Relaxed structures from a DFT study of these cases:
- interstitial B in TiSi (Pnma)
- a neutral Si vacancy in TiSi (Pnma)
- B trapped at a vacancy of Si in TiSi (Pnma)
- a neutral Ti vacancy in TiSi (Pnma)
- B trapped at a vacancy of Ti in TiSi (Pnma)
- B migration by the interstitial mechanism in TiSi (Pnma)

They can include metastable forms, forms that only their symmetry keeps from distorting, and reference structures, such as a clean host or a free molecule. Many lattices were held, and may come from another functional. Learned potentials proposed many of the starting structures, and made any amorphous part.

A perfect crystal (TiSi), loosely relaxed in r2SCAN+rVV10 with the lattice free:
{"group": "Pnma", "cell": {"a": 6.501, "b": 3.628, "c": 4.986}, "sites": [["Si", "4c", 0.044, 0.25, 0.1448], ["Ti", "4c", 0.1758, 0.25, 0.6283]]}

A supercell (1 B, 48 Si and 48 Ti atoms), relaxed in r2SCAN:
97
Lattice="6.511 0 9.9845 6.511 0 -9.9845 6.511 10.8964 0" pbc="T T T"
Si 12.732 9.993 -8.211
Ti 10.906 8.179 -8.127
Si 6.801 0.908 -6.764
Ti 8.615 2.731 -6.849
Ti 8.62 6.355 -6.846
Si 13.303 8.171 -6.77
Si 10.054 4.538 -5.719
Si 10.055 8.174 -5.714
Ti 5.368 2.723 -5.631
Ti 11.872 6.357 -5.637
Ti 11.879 9.989 -5.631
Ti 7.64 0.908 -4.351
Ti 7.659 4.546 -4.368
Ti 14.17 8.167 -4.369
Si 9.476 2.718 -4.277
Si 9.481 6.354 -4.276
Si 9.496 9.991 -4.258
Si 15.987 9.995 -4.277
Si 6.222 2.755 -3.22
Si 12.734 6.338 -3.238
Si 6.223 6.375 -3.237
Si 12.733 9.957 -3.22
Ti 4.422 0.908 -3.097
Ti 10.909 0.908 -3.139
Ti 10.909 4.531 -3.137
Ti 10.912 8.15 -3.13
Ti 8.63 2.728 -1.865
Ti 8.627 6.356 -1.872
Ti 15.138 6.356 -1.872
Ti 8.624 9.98 -1.853
Ti 15.141 9.984 -1.865
Si 6.813 0.908 -1.792
Si 13.303 4.538 -1.777
Si 6.846 4.589 -1.812
Si 13.358 8.124 -1.812
Si 6.792 8.175 -1.777
Si 3.522 0.908 -0.727
Si 10.064 0.908 -0.723
Si 10.055 4.539 -0.724
Si 3.481 4.586 -0.724
Si 9.991 8.126 -0.724
Si 16.566 8.173 -0.723
Ti 11.877 2.726 -0.637
Ti 5.369 2.963 -0.626
Ti 5.361 6.346 -0.645
Ti 11.872 6.367 -0.645
Ti 11.88 9.749 -0.626
Ti 18.388 9.987 -0.637
B 5.467 0.907 -0.328
Ti 1.167 0.908 0.642
Ti 7.616 0.908 0.623
Ti 7.654 4.551 0.63
Ti 14.15 4.553 0.637
Ti 7.639 8.16 0.637
Ti 14.165 8.162 0.63
Si 9.467 2.721 0.72
Si 2.944 2.761 0.729
Si 9.468 6.341 0.731
Si 15.979 6.372 0.731
Si 9.455 9.951 0.729
Si 15.979 9.991 0.72
Ti 4.421 0.908 1.813
Si 12.732 2.72 1.773
Si 6.238 2.757 1.801
Si 6.217 6.357 1.775
Si 12.728 6.355 1.775
Si 12.749 9.955 1.801
Ti 10.9 0.908 1.862
Ti 10.906 4.534 1.857
Ti 4.39 4.551 1.859
Ti 10.901 8.162 1.858
Ti 8.627 2.724 3.14
Ti 8.62 6.357 3.138
Ti 8.615 9.982 3.136
Ti 15.137 9.989 3.14
Si 6.796 0.908 3.212
Si 13.303 4.541 3.214
Si 6.804 4.551 3.232
Si 13.315 8.162 3.232
Si 3.547 0.908 4.247
Si 10.058 0.908 4.276
Si 10.055 4.538 4.271
Ti 11.872 6.355 4.347
Si 10.054 8.175 4.265
Ti 5.368 2.726 4.355
Ti 11.879 9.987 4.355
Ti 7.659 0.908 5.632
Ti 7.661 4.531 5.634
Ti 14.172 8.182 5.634
Si 9.496 2.721 5.726
Si 9.481 6.358 5.708
Si 6.225 2.719 6.768
Ti 10.909 8.182 6.848
Si 12.736 9.994 6.768
Ti 10.912 4.562 6.855
Ti 8.624 2.732 8.132
Si 6.805 0.908 8.22

A supercell (1 B, 48 Si and 48 Ti atoms), relaxed in r2SCAN:
97
Lattice="6.511 0 9.9845 6.511 0 -9.9845 6.511 10.8964 0" pbc="T T T"
Si 12.716 9.97 -8.217
Ti 10.907 8.157 -8.123
Ti 8.377 2.724 -6.888
Si 6.71 0.866 -6.771
Ti 8.605 6.335 -6.84
Si 13.31 8.168 -6.76
Si 10.066 4.476 -5.732
Si 10.053 8.142 -5.712
Ti 5.345 2.725 -5.627
Ti 11.882 6.329 -5.632
Ti 11.862 9.953 -5.623
Ti 7.658 0.918 -4.383
Ti 7.658 4.531 -4.383
Ti 14.171 8.177 -4.351
Si 9.483 6.346 -4.269
Si 9.487 9.973 -4.266
Si 15.994 9.999 -4.268
Si 9.47 2.724 -4.237
Ti 10.93 0.923 -3.159
Si 6.224 2.724 -3.22
Ti 10.93 4.526 -3.159
Si 6.228 6.356 -3.221
Si 12.741 6.358 -3.218
Si 12.739 9.989 -3.221
Ti 4.404 0.906 -3.132
Ti 10.915 8.167 -3.13
Ti 8.625 6.359 -1.86
Ti 15.137 6.358 -1.853
Ti 8.625 9.987 -1.853
Ti 15.136 9.986 -1.86
Si 6.799 0.91 -1.782
Ti 8.617 2.725 -1.842
Si 6.799 4.539 -1.782
Si 13.317 4.554 -1.75
Si 6.8 8.17 -1.771
Si 13.311 8.175 -1.771
Si 3.536 0.914 -0.72
Si 10.06 0.902 -0.737
Si 3.536 4.535 -0.72
Si 10.06 4.547 -0.737
Si 10.053 8.186 -0.719
Si 16.564 8.159 -0.719
Ti 5.368 2.724 -0.621
Ti 11.869 2.725 -0.642
Ti 5.368 6.344 -0.633
Ti 11.871 6.37 -0.643
Ti 11.879 10.001 -0.633
Ti 18.382 9.975 -0.642
Ti 7.672 0.895 0.622
Ti 7.672 4.554 0.622
Ti 7.657 8.184 0.64
Ti 14.169 8.161 0.64
Ti 1.122 0.916 0.661
Si 2.937 2.724 0.727
Si 9.481 2.724 0.707
Ti 14.145 4.532 0.66
Si 15.989 6.34 0.735
Si 9.48 6.371 0.713
Si 9.477 10.005 0.735
Si 15.99 9.974 0.713
Si 6.318 2.724 1.774
Si 12.656 2.724 1.769
Si 6.242 6.363 1.775
Si 12.716 6.375 1.767
Si 12.753 9.982 1.775
Ti 4.444 0.939 1.854
Ti 10.876 0.89 1.852
Ti 4.445 4.509 1.854
Ti 10.876 4.559 1.852
Ti 10.907 8.188 1.862
Ti 8.672 2.724 3.132
Ti 8.644 6.38 3.133
Ti 8.604 10.01 3.145
Ti 15.155 9.965 3.134
Si 6.861 0.887 3.214
B 3.926 2.724 3.17
Si 6.861 4.562 3.214
Si 13.221 4.583 3.214
Si 13.31 8.177 3.225
Si 10.056 0.892 4.28
Si 3.555 0.973 4.252
Si 10.056 4.556 4.28
Si 10.053 8.203 4.273
Ti 5.59 2.724 4.432
Ti 11.862 6.392 4.361
Ti 11.882 10.016 4.353
Ti 14.171 8.168 5.634
Ti 7.683 0.898 5.653
Si 9.491 2.724 5.716
Ti 7.683 4.551 5.653
Si 9.487 6.372 5.719
Si 6.269 2.724 6.838
Si 12.741 9.987 6.767
Ti 10.914 4.543 6.853
Ti 10.914 8.178 6.854
Ti 8.629 2.724 8.129
Si 6.805 0.895 8.235

A supercell (47 Si and 48 Ti atoms), relaxed in r2SCAN:
95
Lattice="6.511 0 9.9845 6.511 0 -9.9845 6.511 10.8964 0" pbc="T T T"
Si 12.74 9.997 -8.201
Ti 10.91 8.175 -8.127
Ti 8.627 2.736 -6.851
Ti 8.62 6.351 -6.844
Si 13.312 8.181 -6.759
Si 6.851 0.908 -6.745
Si 10.046 4.529 -5.697
Si 10.045 8.179 -5.713
Ti 5.355 2.713 -5.632
Ti 11.869 6.357 -5.631
Ti 11.866 10.001 -5.632
Si 9.522 2.639 -4.367
Si 16.034 10.074 -4.366
Ti 7.639 0.907 -4.349
Ti 7.675 4.518 -4.343
Si 9.479 6.358 -4.271
Ti 14.186 8.196 -4.343
Si 9.472 9.992 -4.27
Si 6.219 2.722 -3.219
Si 6.223 6.352 -3.22
Si 12.734 6.362 -3.22
Si 12.729 9.992 -3.218
Ti 4.391 0.909 -3.129
Ti 10.921 0.91 -3.127
Ti 10.9 4.531 -3.138
Ti 10.906 8.174 -3.136
Ti 8.633 2.731 -1.885
Ti 8.622 6.351 -1.858
Ti 15.133 6.362 -1.858
Ti 8.621 9.989 -1.856
Ti 15.143 9.983 -1.885
Si 6.805 0.909 -1.775
Si 6.795 4.537 -1.773
Si 13.306 4.543 -1.772
Si 6.795 8.17 -1.772
Si 13.307 8.177 -1.773
Si 3.541 0.909 -0.718
Si 10.044 0.908 -0.727
Si 3.54 4.54 -0.721
Si 10.051 4.54 -0.722
Si 10.05 8.174 -0.721
Si 16.561 8.174 -0.722
Ti 5.363 2.72 -0.635
Ti 11.876 2.724 -0.635
Ti 5.366 6.356 -0.638
Ti 11.877 6.358 -0.638
Ti 11.875 9.994 -0.635
Ti 18.387 9.99 -0.635
Ti 1.154 0.909 0.646
Ti 7.65 0.909 0.645
Ti 7.652 4.544 0.641
Ti 14.166 4.534 0.647
Ti 7.655 8.179 0.647
Ti 14.163 8.169 0.641
Si 2.975 2.724 0.724
Si 9.474 2.723 0.717
Si 9.48 6.358 0.724
Si 15.991 6.356 0.724
Si 9.486 9.989 0.724
Si 15.985 9.99 0.718
Si 6.222 2.728 1.773
Si 12.74 2.716 1.784
Si 6.224 6.36 1.778
Si 12.735 6.353 1.779
Si 12.733 9.985 1.773
Ti 4.402 0.91 1.85
Ti 10.906 0.909 1.859
Ti 4.398 4.539 1.868
Ti 10.91 4.539 1.857
Ti 10.909 8.174 1.867
Ti 8.607 2.716 3.132
Ti 8.62 6.362 3.14
Ti 8.627 9.976 3.134
Ti 15.118 9.998 3.133
Si 6.744 0.909 3.229
Si 6.797 4.543 3.223
Si 13.312 4.532 3.226
Si 13.309 8.171 3.223
Si 10.039 0.908 4.268
Si 10.045 4.535 4.271
Si 10.047 8.185 4.287
Ti 5.37 2.742 4.355
Ti 11.869 6.356 4.354
Ti 11.881 9.973 4.354
Ti 7.637 0.908 5.626
Ti 7.651 4.542 5.632
Ti 14.162 8.172 5.632
Si 9.472 2.722 5.714
Si 9.478 6.356 5.713
Si 6.223 2.728 6.768
Ti 10.906 4.54 6.848
Ti 10.899 8.182 6.847
Si 12.732 9.986 6.769
Ti 8.621 2.725 8.128
Si 6.796 0.908 8.211

A supercell (1 B, 47 Si and 48 Ti atoms), relaxed in r2SCAN:
96
Lattice="6.511 0 9.9845 6.511 0 -9.9845 6.511 10.8964 0" pbc="T T T"
Si 12.74 9.988 -8.21
Ti 10.914 8.173 -8.127
Si 6.78 0.908 -6.767
Ti 8.658 2.639 -6.823
Ti 8.621 6.356 -6.848
Si 13.329 8.185 -6.763
Si 10.047 4.515 -5.714
Si 10.054 8.167 -5.713
Ti 5.363 2.727 -5.628
Ti 11.877 6.352 -5.632
Ti 11.874 9.986 -5.628
Ti 7.645 0.907 -4.366
Si 9.506 2.628 -4.34
Ti 7.672 4.513 -4.348
Si 9.483 6.342 -4.271
Ti 14.184 8.204 -4.349
Si 9.48 9.986 -4.269
Si 16.022 10.087 -4.343
Si 6.22 2.721 -3.218
Si 6.224 6.354 -3.223
Si 12.736 6.359 -3.224
Si 12.73 9.993 -3.218
Ti 4.392 0.908 -3.126
Ti 10.922 0.91 -3.147
Ti 10.905 4.513 -3.147
Ti 10.909 8.168 -3.133
Ti 8.636 2.716 -1.887
Ti 8.623 6.353 -1.86
Ti 15.134 6.358 -1.86
Ti 8.625 9.993 -1.853
Ti 15.147 9.997 -1.887
Si 6.799 0.909 -1.773
Si 6.801 4.536 -1.774
Si 13.307 4.539 -1.779
Si 6.796 8.175 -1.779
Si 13.313 8.178 -1.774
Si 3.548 0.908 -0.7
Si 10.057 0.908 -0.729
Si 3.542 4.539 -0.717
Si 10.053 4.538 -0.728
Si 10.053 8.173 -0.718
Si 16.564 8.175 -0.728
Ti 5.367 2.725 -0.637
Ti 11.881 2.724 -0.639
Ti 5.37 6.357 -0.636
Ti 11.882 6.356 -0.637
Ti 11.877 9.988 -0.636
Ti 18.391 9.99 -0.64
Ti 1.145 0.908 0.645
Ti 7.657 0.908 0.636
Ti 7.651 4.534 0.644
Ti 14.167 4.54 0.637
Ti 7.656 8.172 0.637
Ti 14.162 8.178 0.643
Si 2.972 2.72 0.738
Si 9.48 2.724 0.715
Si 9.48 6.354 0.724
Si 15.991 6.359 0.724
Si 9.483 9.992 0.737
Si 15.99 9.989 0.715
Si 6.207 2.708 1.775
Si 12.741 2.725 1.775
Si 6.227 6.353 1.784
Si 12.738 6.359 1.784
Si 12.718 10.004 1.776
Ti 10.909 0.908 1.853
Ti 4.395 4.533 1.862
Ti 10.914 4.54 1.857
Ti 10.907 8.18 1.861
Ti 4.343 0.908 1.983
Ti 8.623 2.728 3.132
Ti 8.62 6.355 3.136
Ti 15.134 9.986 3.132
Si 6.809 0.908 3.223
Si 6.779 4.519 3.23
Si 13.329 4.527 3.223
Si 13.292 8.193 3.23
Ti 8.658 10.072 3.161
Si 10.053 0.908 4.271
Ti 5.306 2.635 4.345
Si 10.054 4.546 4.272
Si 10.047 8.196 4.269
Ti 11.819 10.075 4.343
B 3.504 0.908 4.37
Ti 11.877 6.361 4.352
Ti 7.659 0.907 5.631
Ti 7.661 4.545 5.632
Ti 14.172 8.168 5.632
Si 9.479 2.727 5.716
Si 9.482 6.372 5.713
Si 6.227 2.721 6.752
Ti 10.903 8.201 6.837
Si 12.736 9.992 6.752
Ti 10.909 4.545 6.851
Ti 8.625 2.721 8.133
Si 6.798 0.908 8.21

A supercell (48 Si and 47 Ti atoms), relaxed in r2SCAN:
95
Lattice="6.511 0 9.9845 6.511 0 -9.9845 6.511 10.8964 0" pbc="T T T"
Si 12.83 10.048 -8.264
Ti 10.922 8.188 -8.122
Si 6.828 0.908 -6.773
Ti 8.624 2.744 -6.829
Ti 8.615 6.348 -6.849
Si 13.287 8.186 -6.787
Si 10.055 4.541 -5.711
Si 10.056 8.169 -5.715
Ti 5.367 2.715 -5.634
Ti 11.879 6.354 -5.63
Ti 11.877 9.998 -5.634
Ti 7.65 4.538 -4.362
Ti 14.161 8.175 -4.362
Ti 7.655 0.908 -4.348
Si 9.482 2.721 -4.268
Si 9.48 6.354 -4.267
Si 9.486 9.991 -4.276
Si 15.993 9.992 -4.268
Si 6.224 2.726 -3.218
Si 6.225 6.359 -3.216
Si 12.736 6.353 -3.216
Si 12.735 9.987 -3.218
Ti 4.406 0.908 -3.131
Ti 10.914 0.908 -3.139
Ti 10.918 4.531 -3.127
Ti 10.903 8.174 -3.123
Ti 8.623 2.727 -1.858
Ti 15.135 6.346 -1.852
Ti 8.625 6.367 -1.852
Ti 8.634 9.969 -1.881
Ti 15.134 9.986 -1.858
Si 6.802 0.908 -1.775
Si 6.797 4.54 -1.774
Si 13.308 4.536 -1.767
Si 6.798 8.176 -1.767
Si 13.308 8.172 -1.773
Si 3.501 0.908 -0.731
Si 10.05 0.908 -0.718
Ti 11.852 2.725 -0.655
Si 3.541 4.526 -0.689
Si 10.049 4.543 -0.717
Si 10.052 8.187 -0.689
Si 16.56 8.17 -0.718
Ti 18.363 9.987 -0.655
Ti 5.371 2.716 -0.638
Ti 5.365 6.36 -0.639
Ti 11.876 6.353 -0.639
Ti 11.882 9.996 -0.638
Ti 7.651 0.908 0.638
Ti 7.655 4.541 0.639
Ti 14.17 4.559 0.64
Ti 7.659 8.153 0.641
Ti 14.166 8.172 0.639
Si 2.862 2.67 0.704
Si 9.478 2.724 0.722
Si 9.491 6.351 0.73
Si 16.002 6.362 0.73
Si 9.373 10.043 0.704
Si 15.989 9.988 0.722
Si 12.83 2.664 1.72
Si 6.22 2.724 1.771
Si 6.215 6.351 1.777
Si 12.725 6.361 1.777
Si 12.731 9.989 1.771
Ti 4.404 0.908 1.851
Ti 10.909 0.908 1.861
Ti 4.394 4.526 1.854
Ti 10.922 4.524 1.863
Ti 10.904 8.187 1.854
Ti 8.624 2.722 3.135
Ti 8.615 6.364 3.136
Ti 15.135 9.99 3.135
Si 6.796 0.908 3.211
Si 6.796 4.538 3.217
Si 13.287 4.527 3.197
Si 13.307 8.175 3.217
Ti 8.624 9.969 3.155
Si 3.539 0.908 4.258
Si 10.059 0.908 4.265
Si 10.056 4.543 4.27
Si 10.054 8.172 4.273
Ti 5.367 2.72 4.351
Ti 11.879 6.358 4.354
Ti 11.877 9.992 4.351
Ti 7.651 0.908 5.622
Ti 7.654 4.535 5.634
Ti 14.165 8.178 5.634
Si 9.486 2.721 5.709
Si 9.48 6.359 5.718
Si 6.233 2.703 6.772
Si 12.744 10.009 6.772
Ti 10.903 4.539 6.861
Ti 10.918 8.182 6.858
Ti 8.634 2.744 8.104
Si 6.832 0.908 8.276

A supercell (1 B, 48 Si and 47 Ti atoms), relaxed in r2SCAN:
96
Lattice="6.511 0 9.9845 6.511 0 -9.9845 6.511 10.8964 0" pbc="T T T"
Si 12.873 10.075 -8.303
Ti 10.954 8.223 -8.135
Si 6.862 0.908 -6.753
Ti 8.63 2.751 -6.834
Ti 8.618 6.354 -6.846
Si 13.302 8.172 -6.779
Ti 5.372 2.701 -5.682
Si 10.062 4.544 -5.712
Si 10.064 8.171 -5.723
Ti 11.883 10.011 -5.682
Ti 11.882 6.35 -5.625
Ti 7.656 4.539 -4.361
Ti 14.167 8.173 -4.361
Ti 7.662 0.908 -4.34
Si 9.487 2.723 -4.27
Si 9.483 6.358 -4.268
Si 9.493 9.985 -4.281
Si 15.998 9.989 -4.27
Si 6.216 2.724 -3.236
Si 6.229 6.358 -3.216
Si 12.741 6.354 -3.216
Si 12.727 9.988 -3.236
Ti 4.396 0.907 -3.126
Ti 10.913 0.908 -3.128
Ti 10.922 4.536 -3.132
Ti 10.905 8.171 -3.124
Ti 8.616 2.734 -1.867
Ti 15.139 6.346 -1.851
Ti 8.628 6.366 -1.851
Ti 8.653 9.963 -1.888
Ti 15.127 9.978 -1.866
Si 6.795 0.908 -1.781
Si 6.794 4.538 -1.775
Si 13.317 4.538 -1.763
Si 6.806 8.174 -1.763
Si 13.305 8.174 -1.775
Si 3.487 0.908 -0.718
Si 9.987 0.908 -0.737
Ti 11.839 2.725 -0.651
Si 3.545 4.533 -0.686
Si 10.041 4.548 -0.719
Si 10.056 8.179 -0.686
Si 16.552 8.164 -0.719
Ti 18.35 9.987 -0.652
Ti 5.367 2.713 -0.64
Ti 5.371 6.357 -0.638
Ti 11.882 6.355 -0.638
Ti 11.878 9.999 -0.64
B 12.604 0.908 0.375
Ti 7.629 0.907 0.637
Ti 7.653 4.544 0.643
Ti 14.164 8.168 0.644
Si 2.867 2.684 0.712
Si 9.468 2.725 0.726
Ti 14.182 4.587 0.65
Si 9.506 6.337 0.74
Si 16.017 6.374 0.74
Ti 7.671 8.125 0.65
Si 9.378 10.027 0.712
Si 15.979 9.987 0.725
Si 12.873 2.638 1.682
Si 6.213 2.725 1.774
Ti 10.954 4.489 1.849
Si 6.215 6.353 1.782
Si 12.726 6.359 1.782
Si 12.724 9.987 1.774
Ti 4.399 0.908 1.851
Ti 10.882 0.908 1.868
Ti 4.401 4.536 1.854
Ti 10.912 8.176 1.854
Ti 8.615 2.725 3.137
Ti 8.618 6.357 3.139
Ti 15.126 9.987 3.137
Si 6.792 0.908 3.215
Si 6.795 4.537 3.223
Si 13.302 4.54 3.206
Si 13.306 8.175 3.223
Ti 8.63 9.961 3.151
Si 3.544 0.908 4.262
Si 10.046 0.908 4.276
Si 10.064 4.541 4.262
Si 10.062 8.168 4.273
Ti 5.373 2.72 4.369
Ti 11.882 6.361 4.36
Ti 11.884 9.992 4.369
Ti 7.66 0.908 5.624
Ti 7.657 4.53 5.639
Ti 14.168 8.182 5.639
Si 9.493 2.726 5.703
Si 9.483 6.354 5.716
Si 6.24 2.693 6.805
Si 12.751 10.018 6.805
Ti 10.905 4.541 6.861
Ti 10.923 8.176 6.852
Ti 8.653 2.749 8.096
Si 6.881 0.907 8.382

A supercell (1 B, 48 Si and 47 Ti atoms), relaxed in r2SCAN:
96
Lattice="6.511 0 9.9845 6.511 0 -9.9845 6.511 10.8964 0" pbc="T T T"
Si 12.863 10.035 -8.273
Ti 10.949 8.204 -8.128
Ti 8.623 6.355 -6.85
Si 6.833 0.907 -6.771
Ti 8.626 2.755 -6.823
Si 13.295 8.173 -6.774
Si 10.06 4.546 -5.71
Si 10.057 8.176 -5.71
Ti 5.368 2.714 -5.633
Ti 11.88 6.353 -5.624
Ti 11.879 9.998 -5.633
Ti 7.648 0.907 -4.351
Ti 7.655 4.541 -4.355
Ti 14.166 8.171 -4.355
Si 9.478 2.724 -4.271
Si 9.481 6.358 -4.263
Si 9.473 9.993 -4.255
Si 15.989 9.988 -4.271
Si 6.219 2.723 -3.217
Si 12.74 6.349 -3.215
Si 6.229 6.362 -3.215
Si 12.73 9.989 -3.217
Ti 4.388 0.907 -3.111
Ti 10.907 0.908 -3.146
Ti 10.925 4.528 -3.137
Ti 10.909 8.174 -3.121
Ti 8.621 2.729 -1.863
Ti 15.132 9.983 -1.862
Si 6.799 0.908 -1.769
Si 6.798 4.539 -1.773
Si 13.31 4.524 -1.766
Ti 8.627 6.358 -1.848
Ti 15.138 6.353 -1.848
Si 6.798 8.188 -1.767
Si 13.309 8.172 -1.773
Ti 8.536 10.08 -1.835
Si 3.538 0.908 -0.703
Si 10.027 0.908 -0.729
Ti 11.916 2.644 -0.688
Si 3.512 4.512 -0.705
Si 10.083 4.523 -0.723
Si 10.023 8.2 -0.705
Si 16.594 8.189 -0.723
Ti 18.426 10.068 -0.687
Ti 5.358 2.726 -0.636
Ti 5.37 6.351 -0.638
Ti 11.881 6.361 -0.638
Ti 11.869 9.986 -0.636
Si 0.771 0.907 -0.219
Ti 7.659 0.908 0.641
Ti 7.667 4.538 0.638
Ti 14.179 8.173 0.638
Si 2.889 2.691 0.746
Si 9.499 2.72 0.721
Ti 14.182 4.597 0.652
Si 9.511 6.336 0.724
Si 16.022 6.375 0.724
Ti 7.671 8.114 0.652
Si 9.401 10.021 0.746
Si 16.01 9.992 0.721
Si 12.864 2.677 1.711
Si 6.224 2.725 1.768
Si 6.22 6.345 1.78
Si 12.731 6.366 1.78
Si 12.735 9.987 1.768
Ti 4.412 0.908 1.856
Ti 10.929 0.908 1.856
Ti 4.405 4.542 1.854
Ti 10.949 4.508 1.857
Ti 10.916 8.17 1.854
Ti 8.633 2.716 3.132
Ti 8.623 6.356 3.134
Ti 15.144 9.996 3.132
Si 6.796 0.908 3.208
Si 6.803 4.533 3.222
Si 13.295 4.538 3.211
Si 13.314 8.178 3.222
Ti 8.626 9.956 3.162
Si 3.536 0.907 4.257
Si 10.062 0.907 4.273
Si 10.057 4.535 4.275
Si 10.059 8.165 4.274
Ti 5.368 2.72 4.357
Ti 11.88 6.358 4.361
Ti 11.879 9.992 4.357
Ti 7.643 0.907 5.617
Ti 7.652 4.526 5.639
Ti 14.162 8.185 5.638
Si 9.473 2.719 5.729
Si 9.481 6.354 5.722
Si 6.23 2.676 6.776
Ti 10.925 8.183 6.848
Si 12.741 10.036 6.776
Ti 10.909 4.537 6.863
B 6.655 0.908 7.85
Ti 8.537 2.632 8.149
